Relaxed structures from a DFT study of N on C's site at the Si core of the basal 30° Shockley partial in SiC (P63mc)

They can include metastable forms and reference structures, such as a clean host or a free molecule. Learned potentials proposed many of the starting structures, and made any amorphous part.

The defect in the dipole's cell (C447NSi448, charge -1), relaxed in r2SCAN:
896
Lattice="19.1785 -20.1684 -0.681 18.2296 20.1684 0.7312 0 0 12.3107" pbc="T T T"
Si 11.867 0.265 0.045
Si 20.818 -2.199 0.135
C 15.396 -0.331 0.088
C 17.268 -17.956 0.185
Si 20.834 -17.331 0.19
C 20.889 -15.44 0.247
C 20.897 -5.352 0.244
Si 19.105 -4.729 0.231
C 19.053 -2.833 0.161
C 24.432 -2.798 0.187
Si 15.491 -2.22 0.194
Si 26.208 -2.14 0.197
C 15.554 -15.433 0.285
Si 19.115 -14.811 0.259
C 19.145 -12.912 0.296
C 24.504 -12.925 0.317
Si 15.59 -12.291 0.33
Si 20.928 -12.291 0.295
C 15.594 -10.404 0.328
C 20.934 -10.396 0.305
Si 17.371 -9.773 0.304
Si 22.715 -9.762 0.325
C 17.362 -7.879 0.286
C 22.707 -7.858 0.319
Si 15.582 -7.262 0.3
Si 20.919 -7.244 0.285
C 15.562 -5.376 0.273
Si 13.782 -4.757 0.312
Si 24.473 -4.696 0.279
C 13.742 -2.864 0.276
Si 10.248 -2.318 0.336
C 13.81 -12.905 0.371
C 10.258 -10.394 0.43
C 26.289 -10.402 0.385
Si 12.039 -9.776 0.378
C 12.033 -7.894 0.357
Si 10.253 -7.287 0.418
Si 26.285 -7.211 0.392
C 10.249 -5.415 0.421
C 26.281 -5.297 0.36
Si 28.071 -9.768 0.451
C 28.067 -7.854 0.476
Si 8.478 -4.785 0.495
Si 29.894 -4.696 0.542
C 8.486 -2.907 0.533
C 31.671 -5.349 0.595
C 29.936 -2.795 0.603
Si 4.996 -2.219 0.647
Si 8.664 0.249 0.589
C 3.218 -2.845 0.662
Si 31.754 -2.189 0.687
C 5.072 -0.327 0.743
C 31.877 -0.296 0.835
Si 3.322 0.316 0.771
Si 35.42 0.327 0.832
Si 30.149 0.349 0.91
C 3.425 2.204 0.868
Si 7.048 2.788 0.933
C 8.848 2.115 0.985
C 30.194 2.241 1.032
Si 33.74 2.848 0.958
C 7.091 4.686 0.995
Si 5.303 5.337 0.963
Si 7.112 7.86 1.043
Si 28.503 2.976 1.105
Si 10.697 5.296 1.121
Si 32.025 5.371 1.07
C 10.691 7.212 1.125
C 28.481 4.81 1.177
Si 26.709 5.422 1.242
C 26.71 7.294 1.237
Si 12.472 7.853 1.207
Si 28.491 7.902 1.177
C 12.465 9.754 1.216
Si 24.927 10.398 1.229
C 24.928 12.279 1.223
Si 12.472 12.924 1.247
C 25.024 2.253 1.326
C 12.498 4.684 1.258
C 23.184 4.752 1.326
Si 16.077 5.349 1.329
Si 21.404 5.372 1.346
C 16.053 7.245 1.285
C 21.386 7.263 1.313
Si 17.828 7.876 1.306
Si 23.156 7.895 1.288
C 17.818 9.765 1.293
C 23.15 9.774 1.268
Si 14.248 10.39 1.261
Si 19.596 10.4 1.293
C 14.252 12.291 1.28
C 19.603 12.292 1.299
Si 17.827 12.916 1.307
Si 23.158 12.909 1.269
C 17.851 14.804 1.337
C 23.173 14.791 1.299
Si 16.08 15.44 1.336
Si 21.408 15.432 1.334
Si 25.074 0.353 1.439
C 14.341 2.189 1.421
C 19.707 2.216 1.43
Si 12.523 2.786 1.352
Si 17.917 2.837 1.428
Si 23.228 2.868 1.38
C 17.866 4.726 1.36
C 16.13 17.334 1.396
Si 17.921 17.967 1.413
C 23.346 -0.294 1.531
Si 19.806 0.321 1.537
C 18 19.86 1.49
C 18.06 -0.322 1.576
Si 14.451 0.298 1.6
C 19.93 -17.958 1.714
Si 18.164 -17.327 1.734
C 16.394 -2.847 1.733
C 21.732 -2.82 1.698
Si 18.15 -2.21 1.688
Si 23.502 -2.18 1.691
C 12.663 -0.352 1.693
C 18.218 -15.438 1.792
Si 16.45 -14.81 1.824
Si 21.793 -14.817 1.796
C 21.823 -12.915 1.833
Si 18.256 -12.292 1.839
C 18.261 -10.401 1.842
Si 20.04 -9.769 1.84
C 14.694 -7.882 1.848
C 20.031 -7.87 1.826
Si 18.248 -7.254 1.818
C 18.226 -5.364 1.782
C 23.583 -5.33 1.822
Si 16.441 -4.74 1.794
Si 21.782 -4.717 1.777
C 27.203 -2.715 1.819
Si 12.828 -2.234 1.807
C 16.476 -12.913 1.861
Si 12.93 -12.278 1.919
Si 23.608 -12.295 1.854
C 12.928 -10.399 1.909
C 23.611 -10.394 1.87
Si 14.704 -9.773 1.869
Si 25.394 -9.76 1.915
C 25.388 -7.846 1.92
Si 12.913 -7.268 1.884
Si 23.598 -7.229 1.862
C 12.894 -5.381 1.868
Si 11.113 -4.759 1.944
Si 27.19 -4.654 1.905
C 11.067 -2.833 1.95
Si 9.366 -9.776 1.977
C 9.362 -7.901 1.962
Si 7.589 -7.276 2.022
Si 28.965 -7.223 2.033
C 7.597 -5.402 2.044
C 28.974 -5.315 2.05
Si 5.837 -4.75 2.103
Si 7.663 -2.257 2.115
Si 29.046 -2.156 2.143
Si 32.581 -4.721 2.158
C 5.875 -2.857 2.16
C 32.63 -2.824 2.225
Si 2.346 -2.205 2.212
C 7.825 -0.367 2.192
Si 34.431 -2.197 2.262
C 2.418 -0.313 2.288
Si 0.664 0.324 2.31
Si 6.022 0.29 2.272
Si 27.632 0.549 2.329
C 34.517 -0.304 2.36
Si 32.761 0.335 2.4
C 6.125 2.176 2.439
Si 4.341 2.821 2.424
C 29.262 -0.272 2.459
C 32.842 2.22 2.491
C 4.396 4.715 2.486
Si 9.779 2.727 2.615
Si 31.1 2.864 2.561
C 9.792 4.646 2.624
C 31.127 4.75 2.615
Si 8 5.309 2.558
C 8.01 7.223 2.587
N 27.613 2.371 2.707
Si 29.378 5.417 2.697
C 29.379 7.291 2.708
Si 9.793 7.849 2.654
C 9.788 9.757 2.68
Si 11.569 10.393 2.745
Si 25.831 2.925 2.838
C 25.839 4.777 2.801
Si 13.394 5.329 2.799
Si 24.054 5.39 2.849
C 13.376 7.231 2.761
C 24.048 7.274 2.825
Si 15.154 7.866 2.811
Si 20.494 7.884 2.848
Si 25.82 7.902 2.781
C 15.144 9.759 2.806
C 20.486 9.769 2.83
C 25.816 9.775 2.761
Si 16.925 10.395 2.829
Si 22.262 10.402 2.811
C 11.569 12.301 2.771
C 16.931 12.291 2.841
C 22.267 12.289 2.811
Si 15.152 12.917 2.829
Si 20.494 12.916 2.838
C 11.607 2.136 2.893
C 22.358 2.23 2.933
Si 15.238 2.824 2.95
C 15.191 4.713 2.868
C 20.527 4.736 2.897
Si 18.745 5.361 2.892
C 18.722 7.254 2.852
C 15.177 14.808 2.86
C 20.516 14.801 2.868
Si 18.748 15.437 2.885
C 18.793 17.329 2.941
C 26.066 -0.22 3.002
C 17.038 2.206 2.976
Si 20.576 2.848 2.955
C 15.404 -0.335 3.132
C 20.7 -0.311 3.095
Si 17.149 0.311 3.09
Si 22.444 0.336 3.05
C 19.051 -2.833 3.241
Si 20.814 -2.199 3.216
C 17.268 -17.956 3.263
Si 20.835 -17.332 3.266
C 20.89 -15.44 3.325
Si 19.116 -14.812 3.337
C 15.563 -5.377 3.347
C 20.896 -5.352 3.323
Si 19.104 -4.729 3.31
C 13.743 -2.868 3.333
C 24.454 -2.777 3.264
Si 15.491 -2.223 3.259
Si 26.244 -2.113 3.289
Si 11.79 0.255 3.294
C 15.554 -15.433 3.362
C 13.81 -12.904 3.447
C 19.145 -12.913 3.374
C 24.502 -12.922 3.395
Si 15.591 -12.291 3.406
Si 20.928 -12.291 3.373
C 15.594 -10.404 3.402
C 20.934 -10.397 3.382
Si 17.371 -9.773 3.381
Si 22.715 -9.763 3.403
C 12.033 -7.894 3.434
C 17.362 -7.879 3.362
C 22.706 -7.86 3.396
Si 15.583 -7.263 3.377
Si 20.918 -7.245 3.363
C 26.283 -5.297 3.436
Si 13.783 -4.759 3.385
Si 24.482 -4.686 3.357
C 10.257 -10.393 3.507
C 26.289 -10.402 3.463
Si 12.038 -9.777 3.454
Si 28.071 -9.768 3.528
Si 10.253 -7.288 3.486
Si 26.285 -7.211 3.469
C 10.247 -5.417 3.492
C 28.067 -7.854 3.553
Si 8.475 -4.791 3.583
Si 29.893 -4.698 3.623
C 8.473 -2.918 3.644
Si 10.228 -2.316 3.596
C 31.671 -5.349 3.673
C 3.219 -2.845 3.733
C 29.932 -2.798 3.689
Si 4.997 -2.219 3.716
Si 31.749 -2.186 3.772
C 5.081 -0.326 3.787
Si 3.326 0.316 3.829
Si 8.592 0.264 3.837
C 31.856 -0.294 3.931
Si 35.421 0.327 3.91
C 3.427 2.203 3.942
Si 30.107 0.351 4.01
Si 7.034 2.804 4.019
Si 33.742 2.848 4.033
Si 5.3 5.342 4.042
C 8.813 2.139 4.082
C 30.18 2.239 4.089
C 7.084 4.697 4.074
Si 32.025 5.374 4.149
Si 7.112 7.86 4.12
C 10.218 -0.507 4.158
Si 28.48 2.936 4.24
C 28.476 4.789 4.232
Si 10.699 5.297 4.196
C 10.692 7.213 4.201
C 12.504 4.689 4.329
Si 26.712 5.414 4.326
C 26.711 7.29 4.314
Si 12.473 7.852 4.284
Si 28.49 7.904 4.254
C 12.465 9.754 4.293
C 23.15 9.774 4.344
Si 14.248 10.39 4.339
Si 24.927 10.399 4.306
C 24.929 12.28 4.3
Si 12.472 12.924 4.325
Si 23.158 12.91 4.345
C 25.006 2.261 4.39
Si 12.536 2.796 4.423
Si 23.222 2.87 4.448
C 17.864 4.725 4.438
C 23.182 4.753 4.403
Si 16.075 5.348 4.406
Si 21.403 5.374 4.423
C 16.052 7.245 4.362
C 21.385 7.264 4.389
Si 17.828 7.876 4.384
Si 23.155 7.895 4.365
C 17.818 9.764 4.37
Si 19.596 10.399 4.371
C 14.252 12.291 4.358
C 19.603 12.292 4.376
Si 17.827 12.916 4.385
C 17.851 14.804 4.415
C 23.173 14.791 4.372
Si 16.08 15.44 4.414
Si 21.408 15.433 4.41
Si 25.109 0.368 4.511
C 14.357 2.191 4.494
C 19.704 2.215 4.508
Si 17.914 2.835 4.507
C 16.131 17.334 4.473
Si 17.921 17.967 4.491
C 23.362 -0.286 4.591
Si 19.796 0.32 4.617
C 18.001 19.86 4.568
C 18.042 -0.32 4.657
Si 14.536 0.297 4.663
C 19.932 -17.959 4.791
Si 18.165 -17.33 4.811
C 16.384 -2.843 4.812
C 21.735 -2.818 4.772
Si 18.143 -2.209 4.766
Si 23.506 -2.173 4.766
C 12.848 -0.368 4.75
C 18.217 -15.439 4.87
Si 16.448 -14.808 4.903
Si 21.79 -14.813 4.875
C 16.475 -12.912 4.939
C 21.821 -12.912 4.911
Si 18.256 -12.292 4.917
Si 23.608 -12.295 4.932
C 18.261 -10.4 4.92
C 23.611 -10.394 4.948
Si 14.709 -9.78 4.947
Si 20.04 -9.769 4.918
C 14.705 -7.895 4.926
C 20.03 -7.87 4.904
Si 18.246 -7.254 4.896
Si 23.598 -7.23 4.937
C 12.927 -5.42 4.945
C 18.222 -5.364 4.86
C 23.584 -5.331 4.894
Si 16.436 -4.739 4.872
Si 21.784 -4.716 4.853
C 27.198 -2.73 4.9
Si 12.873 -2.262 4.881
Si 12.928 -12.279 4.995
C 12.928 -10.399 4.987
Si 25.394 -9.76 4.992
C 9.365 -7.893 5.041
C 25.389 -7.845 4.998
Si 12.93 -7.288 4.962
Si 11.153 -4.839 5.018
Si 27.189 -4.659 4.983
C 11.167 -3.009 5.019
Si 9.367 -9.773 5.055
Si 7.588 -7.278 5.101
Si 28.965 -7.225 5.111
C 7.589 -5.407 5.124
C 28.973 -5.32 5.128
Si 5.827 -4.755 5.182
Si 32.583 -4.723 5.235
C 5.842 -2.87 5.24
Si 7.6 -2.25 5.197
Si 29.024 -2.148 5.224
C 32.634 -2.829 5.3
Si 2.353 -2.205 5.289
Si 34.433 -2.197 5.339
C 7.614 -0.358 5.292
C 2.436 -0.313 5.364
C 34.523 -0.305 5.435
Si 0.672 0.322 5.388
Si 5.926 0.306 5.364
C 29.159 -0.264 5.515
Si 32.772 0.334 5.467
C 6.101 2.189 5.52
Si 4.331 2.832 5.504
C 32.837 2.222 5.562
Si 31.087 2.867 5.638
C 4.39 4.722 5.564
Si 8.002 5.31 5.635
Si 9.797 2.741 5.683
C 9.798 4.654 5.701
C 31.125 4.751 5.688
C 8.01 7.223 5.665
Si 9.793 7.849 5.732
C 27.58 2.362 5.755
Si 29.375 5.408 5.763
C 13.375 7.229 5.84
C 29.377 7.287 5.779
C 9.788 9.756 5.757
C 25.817 9.777 5.837
Si 11.569 10.393 5.823
C 11.569 12.301 5.849
C 10.243 -0.516 5.897
Si 25.833 2.932 5.907
C 15.19 4.712 5.949
C 25.819 4.797 5.881
Si 13.392 5.325 5.88
Si 24.049 5.401 5.929
C 18.722 7.254 5.929
C 24.043 7.283 5.903
Si 15.153 7.865 5.889
Si 20.494 7.884 5.926
Si 25.819 7.903 5.859
C 15.144 9.758 5.884
C 20.486 9.77 5.908
Si 16.925 10.394 5.906
Si 22.263 10.402 5.888
C 16.931 12.29 5.919
C 22.268 12.291 5.888
Si 15.152 12.916 5.907
Si 20.495 12.916 5.916
C 15.178 14.806 5.937
C 20.517 14.802 5.945
C 11.638 2.154 5.953
C 22.362 2.231 6.009
Si 15.235 2.823 6.03
Si 20.578 2.848 6.032
C 20.528 4.735 5.973
Si 18.745 5.36 5.969
Si 18.749 15.438 5.963
C 18.796 17.331 6.019
C 25.945 -0.289 6.05
Si 22.456 0.337 6.119
Si 27.589 0.546 6.145
C 17.035 2.206 6.058
C 15.396 -0.331 6.243
C 20.708 -0.311 6.168
Si 11.867 0.265 6.2
Si 17.145 0.311 6.188
C 17.264 -17.956 6.339
Si 20.833 -17.331 6.345
C 19.053 -2.833 6.316
C 24.431 -2.8 6.343
Si 15.491 -2.22 6.35
Si 20.817 -2.2 6.291
C 15.552 -15.434 6.439
C 20.889 -15.44 6.402
Si 19.115 -14.811 6.415
C 17.362 -7.879 6.441
Si 20.919 -7.244 6.44
C 15.562 -5.376 6.428
C 20.897 -5.352 6.399
Si 19.105 -4.729 6.386
Si 24.473 -4.697 6.435
C 13.742 -2.864 6.431
Si 26.208 -2.141 6.356
C 13.808 -12.906 6.525
C 19.145 -12.912 6.451
C 24.505 -12.925 6.473
Si 15.589 -12.292 6.485
Si 20.928 -12.291 6.451
C 15.593 -10.404 6.483
C 20.934 -10.396 6.46
C 26.289 -10.402 6.54
Si 12.038 -9.777 6.533
Si 17.37 -9.774 6.46
Si 22.715 -9.763 6.48
C 12.033 -7.894 6.513
C 22.707 -7.859 6.473
Si 15.582 -7.262 6.455
Si 26.285 -7.212 6.548
C 26.28 -5.298 6.515
Si 13.781 -4.757 6.468
Si 10.248 -2.318 6.491
C 10.258 -10.395 6.584
Si 28.071 -9.768 6.606
C 28.067 -7.854 6.631
Si 10.253 -7.287 6.573
C 10.249 -5.415 6.577
Si 8.478 -4.785 6.65
Si 29.896 -4.699 6.698
C 8.486 -2.907 6.689
Si 8.664 0.249 6.744
C 31.672 -5.351 6.751
C 3.218 -2.845 6.817
C 29.939 -2.802 6.757
Si 4.996 -2.219 6.802
Si 31.754 -2.19 6.843
C 5.072 -0.327 6.899
Si 3.322 0.316 6.926
C 31.878 -0.298 6.989
Si 35.419 0.326 6.987
C 3.425 2.204 7.023
Si 30.145 0.347 7.068
C 8.848 2.115 7.141
Si 7.048 2.788 7.088
Si 33.735 2.848 7.111
Si 5.303 5.337 7.119
C 30.197 2.241 7.176
C 7.091 4.686 7.15
Si 32.021 5.37 7.225
Si 7.113 7.86 7.198
Si 28.484 2.968 7.288
C 28.486 4.822 7.316
Si 10.697 5.296 7.277
C 10.691 7.212 7.281
Si 28.49 7.9 7.331
C 12.498 4.684 7.413
Si 26.711 5.42 7.401
C 16.053 7.245 7.44
C 26.709 7.295 7.391
Si 12.472 7.853 7.362
Si 23.154 7.896 7.443
C 12.465 9.754 7.371
C 17.818 9.765 7.448
C 23.15 9.775 7.423
Si 14.249 10.39 7.417
Si 19.596 10.4 7.448
Si 24.927 10.399 7.385
C 14.253 12.291 7.436
C 24.928 12.279 7.378
Si 12.472 12.923 7.402
Si 23.158 12.909 7.425
C 24.996 2.252 7.472
Si 12.523 2.786 7.508
Si 23.222 2.867 7.532
C 17.865 4.726 7.515
C 23.18 4.753 7.481
Si 16.077 5.349 7.484
Si 21.403 5.372 7.501
C 21.384 7.264 7.468
Si 17.828 7.876 7.461
C 19.603 12.292 7.454
Si 17.827 12.916 7.462
C 17.851 14.804 7.492
C 23.173 14.791 7.454
Si 16.08 15.44 7.491
Si 21.408 15.432 7.49
Si 25.073 0.352 7.597
C 14.341 2.189 7.577
C 19.707 2.216 7.585
Si 17.918 2.837 7.583
C 16.13 17.334 7.551
Si 17.92 17.967 7.568
C 17.999 19.86 7.645
C 18.059 -0.322 7.732
C 23.342 -0.297 7.685
Si 19.806 0.321 7.693
Si 18.15 -2.211 7.843
Si 23.5 -2.182 7.847
C 12.663 -0.352 7.849
Si 14.451 0.298 7.756
C 19.929 -17.958 7.869
Si 18.162 -17.328 7.889
C 18.217 -15.438 7.947
C 18.226 -5.364 7.937
Si 16.441 -4.74 7.949
Si 21.782 -4.718 7.932
C 16.394 -2.847 7.889
C 21.73 -2.822 7.853
Si 16.448 -14.81 7.979
Si 21.793 -14.817 7.952
C 16.474 -12.914 8.016
C 21.823 -12.915 7.988
Si 18.255 -12.292 7.995
Si 23.608 -12.295 8.009
C 18.261 -10.401 7.997
C 23.611 -10.394 8.025
Si 14.704 -9.774 8.025
Si 20.04 -9.769 7.996
C 14.694 -7.882 8.003
C 20.031 -7.871 7.981
Si 12.913 -7.268 8.04
Si 18.248 -7.254 7.973
Si 23.598 -7.231 8.017
C 12.894 -5.381 8.023
C 23.582 -5.334 7.976
C 27.205 -2.721 7.973
Si 12.828 -2.234 7.963
Si 12.928 -12.278 8.074
C 12.928 -10.399 8.064
Si 9.366 -9.778 8.132
Si 25.394 -9.76 8.07
C 9.362 -7.902 8.118
C 25.388 -7.847 8.076
Si 11.113 -4.759 8.099
Si 27.191 -4.655 8.06
C 11.067 -2.833 8.105
Si 7.589 -7.277 8.178
Si 28.966 -7.224 8.188
C 7.597 -5.402 8.2
C 28.975 -5.317 8.205
Si 5.837 -4.75 8.259
Si 32.581 -4.721 8.313
C 5.875 -2.857 8.316
Si 7.663 -2.258 8.27
Si 29.051 -2.158 8.298
C 7.825 -0.367 8.347
C 32.63 -2.825 8.381
Si 2.345 -2.205 8.367
Si 34.431 -2.197 8.418
C 2.417 -0.313 8.443
Si 6.022 0.29 8.428
C 34.517 -0.305 8.516
Si 0.664 0.324 8.465
Si 27.634 0.551 8.501
C 29.27 -0.292 8.61
Si 32.76 0.334 8.555
C 6.125 2.176 8.595
C 32.842 2.219 8.646
Si 4.341 2.821 8.58
C 4.396 4.715 8.641
Si 31.094 2.86 8.716
Si 8 5.309 8.714
C 8.01 7.223 8.742
Si 9.779 2.727 8.771
C 9.792 4.646 8.78
C 31.125 4.749 8.77
Si 29.373 5.414 8.849
Si 9.793 7.849 8.809
C 9.788 9.756 8.835
C 27.616 2.369 8.857
C 13.376 7.231 8.917
C 29.378 7.292 8.862
Si 25.818 7.902 8.936
C 25.816 9.775 8.916
Si 11.569 10.393 8.901
C 11.569 12.3 8.926
C 11.608 2.136 9.049
Si 25.85 2.92 8.983
C 15.192 4.713 9.023
C 25.824 4.791 8.956
Si 13.395 5.328 8.955
Si 18.744 5.361 9.047
Si 24.053 5.396 9.003
C 18.721 7.255 9.007
C 24.043 7.281 8.98
Si 15.154 7.866 8.967
Si 20.493 7.885 9.004
C 15.144 9.759 8.962
C 20.486 9.77 8.986
Si 16.925 10.395 8.984
Si 22.262 10.403 8.966
C 16.931 12.291 8.996
C 22.267 12.29 8.966
Si 15.152 12.916 8.984
Si 20.494 12.916 8.993
C 15.177 14.807 9.015
C 20.515 14.801 9.023
Si 18.748 15.437 9.04
C 17.039 2.206 9.132
C 22.355 2.229 9.089
Si 15.239 2.824 9.105
Si 20.576 2.848 9.11
C 20.526 4.736 9.052
C 18.793 17.33 9.097
C 26.054 -0.246 9.15
Si 17.15 0.31 9.245
Si 22.445 0.335 9.205
C 15.404 -0.335 9.288
C 20.699 -0.312 9.251
C 17.268 -17.956 9.419
Si 20.834 -17.332 9.42
C 19.05 -2.834 9.396
C 24.448 -2.787 9.419
Si 15.492 -2.223 9.415
Si 20.814 -2.2 9.371
Si 26.236 -2.118 9.437
Si 11.791 0.255 9.449
C 15.553 -15.434 9.518
C 20.89 -15.441 9.48
Si 19.115 -14.812 9.492
C 19.145 -12.913 9.529
Si 20.928 -12.292 9.528
C 20.934 -10.397 9.537
Si 17.371 -9.773 9.537
C 17.362 -7.879 9.517
Si 15.583 -7.263 9.533
Si 20.918 -7.245 9.519
C 15.563 -5.377 9.503
C 20.896 -5.353 9.478
Si 13.783 -4.759 9.54
Si 19.104 -4.73 9.465
Si 24.479 -4.69 9.512
C 13.743 -2.868 9.488
C 13.809 -12.904 9.603
C 24.502 -12.922 9.55
Si 15.59 -12.291 9.562
C 15.594 -10.404 9.558
C 26.289 -10.402 9.618
Si 12.039 -9.777 9.61
Si 22.715 -9.764 9.558
C 12.033 -7.895 9.59
C 22.706 -7.861 9.552
Si 10.253 -7.288 9.641
Si 26.285 -7.212 9.624
C 10.247 -5.418 9.647
C 26.282 -5.298 9.591
C 10.258 -10.394 9.664
Si 28.071 -9.768 9.684
C 28.067 -7.854 9.709
Si 8.475 -4.791 9.739
C 31.671 -5.351 9.829
Si 29.894 -4.699 9.78
C 8.474 -2.918 9.799
C 29.933 -2.802 9.848
Si 10.228 -2.316 9.752
C 3.218 -2.844 9.889
Si 4.997 -2.219 9.871
Si 31.748 -2.185 9.928
C 5.081 -0.326 9.942
Si 3.326 0.316 9.984
Si 8.592 0.264 9.992
C 31.856 -0.294 10.088
Si 35.421 0.327 10.066
C 3.427 2.203 10.097
Si 30.104 0.357 10.158
C 8.813 2.139 10.237
Si 7.034 2.804 10.174
Si 33.74 2.847 10.188
C 7.084 4.697 10.229
Si 5.3 5.342 10.197
C 10.218 -0.507 10.313
C 30.201 2.242 10.263
Si 32.022 5.373 10.303
Si 7.112 7.86 10.276
Si 28.479 2.935 10.378
C 28.483 4.803 10.399
Si 10.699 5.297 10.351
C 10.692 7.213 10.357
Si 12.473 7.852 10.439
Si 28.49 7.901 10.41
C 12.465 9.754 10.449
C 24.996 2.261 10.548
C 12.504 4.689 10.485
Si 26.714 5.415 10.473
C 16.053 7.245 10.518
C 21.384 7.264 10.545
C 26.71 7.293 10.469
Si 17.828 7.876 10.539
Si 23.154 7.897 10.519
C 17.818 9.764 10.526
C 23.15 9.776 10.5
Si 14.249 10.39 10.494
Si 19.596 10.399 10.526
Si 24.927 10.4 10.462
C 14.253 12.291 10.513
C 19.603 12.291 10.532
C 24.929 12.28 10.455
Si 12.472 12.924 10.48
Si 17.827 12.916 10.54
Si 23.158 12.909 10.5
C 23.173 14.791 10.527
C 14.358 2.191 10.649
Si 12.536 2.796 10.579
Si 23.224 2.868 10.604
C 17.865 4.724 10.594
C 23.18 4.754 10.558
Si 16.076 5.348 10.562
Si 21.404 5.374 10.578
C 17.852 14.804 10.57
Si 16.08 15.44 10.569
Si 21.408 15.433 10.565
C 16.131 17.333 10.629
Si 17.921 17.967 10.646
C 23.363 -0.289 10.746
Si 25.11 0.37 10.654
C 19.707 2.215 10.666
Si 17.916 2.835 10.663
C 18.001 19.859 10.724
C 18.042 -0.32 10.813
Si 14.536 0.297 10.818
Si 19.797 0.32 10.772
C 19.933 -17.959 10.947
C 21.734 -2.82 10.927
Si 18.143 -2.209 10.921
Si 23.505 -2.175 10.918
C 12.848 -0.368 10.905
Si 18.166 -17.33 10.966
C 18.218 -15.439 11.025
Si 21.79 -14.813 11.03
C 18.223 -5.364 11.015
Si 16.436 -4.739 11.028
Si 21.784 -4.717 11.009
C 16.384 -2.843 10.968
Si 12.873 -2.261 11.037
Si 16.448 -14.809 11.057
C 16.475 -12.912 11.094
C 21.821 -12.912 11.066
Si 18.256 -12.292 11.072
Si 23.608 -12.295 11.087
C 12.928 -10.4 11.142
C 18.261 -10.4 11.075
C 23.611 -10.394 11.104
Si 14.709 -9.78 11.102
Si 20.04 -9.769 11.073
Si 25.394 -9.76 11.148
C 14.705 -7.895 11.081
C 20.03 -7.87 11.059
Si 12.93 -7.288 11.117
Si 18.246 -7.254 11.051
Si 23.598 -7.23 11.093
C 12.928 -5.42 11.1
C 23.583 -5.333 11.05
Si 27.189 -4.658 11.137
C 27.196 -2.73 11.053
Si 12.929 -12.28 11.152
Si 9.367 -9.773 11.21
C 9.365 -7.893 11.196
C 25.389 -7.845 11.153
Si 11.153 -4.839 11.173
C 11.167 -3.009 11.174
Si 7.588 -7.278 11.256
Si 28.965 -7.225 11.266
C 7.589 -5.407 11.28
C 28.973 -5.32 11.284
Si 5.827 -4.755 11.337
Si 32.582 -4.723 11.39
C 5.842 -2.87 11.395
Si 2.353 -2.205 11.445
Si 7.6 -2.25 11.352
Si 29.02 -2.145 11.376
C 7.614 -0.358 11.447
C 32.634 -2.828 11.456
Si 34.433 -2.197 11.494
C 2.436 -0.313 11.519
Si 0.672 0.322 11.543
Si 5.926 0.306 11.519
C 34.524 -0.306 11.591
Si 32.773 0.335 11.622
C 29.153 -0.256 11.675
C 6.101 2.189 11.675
C 32.844 2.221 11.725
Si 4.331 2.832 11.659
C 4.39 4.722 11.719
Si 9.797 2.741 11.838
Si 31.097 2.869 11.791
C 31.127 4.752 11.848
Si 8.002 5.31 11.79
C 8.01 7.223 11.82
C 27.582 2.378 11.938
C 9.798 4.654 11.857
Si 29.376 5.409 11.917
C 29.378 7.287 11.942
Si 9.793 7.849 11.887
C 9.788 9.756 11.912
Si 25.834 2.937 12.049
C 25.819 4.8 12.035
Si 13.392 5.325 12.036
C 13.375 7.229 11.995
Si 15.153 7.865 12.045
Si 25.819 7.903 12.012
C 15.144 9.758 12.04
C 25.817 9.777 11.994
Si 11.569 10.393 11.978
Si 22.263 10.402 12.044
C 11.569 12.301 12.004
C 22.268 12.29 12.044
C 10.243 -0.516 12.052
C 11.638 2.154 12.108
C 15.19 4.712 12.104
C 20.529 4.735 12.129
Si 18.746 5.36 12.125
Si 24.049 5.402 12.08
C 18.723 7.254 12.085
C 24.043 7.284 12.057
Si 20.494 7.884 12.082
C 20.487 9.77 12.064
Si 16.925 10.394 12.062
C 16.931 12.29 12.074
Si 15.152 12.916 12.062
Si 20.495 12.916 12.071
C 15.178 14.806 12.093
C 20.517 14.802 12.101
Si 18.749 15.438 12.118
C 25.949 -0.283 12.207
C 17.036 2.206 12.214
C 22.369 2.23 12.17
Si 15.235 2.823 12.186
Si 20.581 2.848 12.19
C 18.796 17.331 12.174
C 20.709 -0.31 12.324
Si 17.145 0.311 12.343
Si 22.458 0.336 12.272
Si 27.586 0.562 12.293
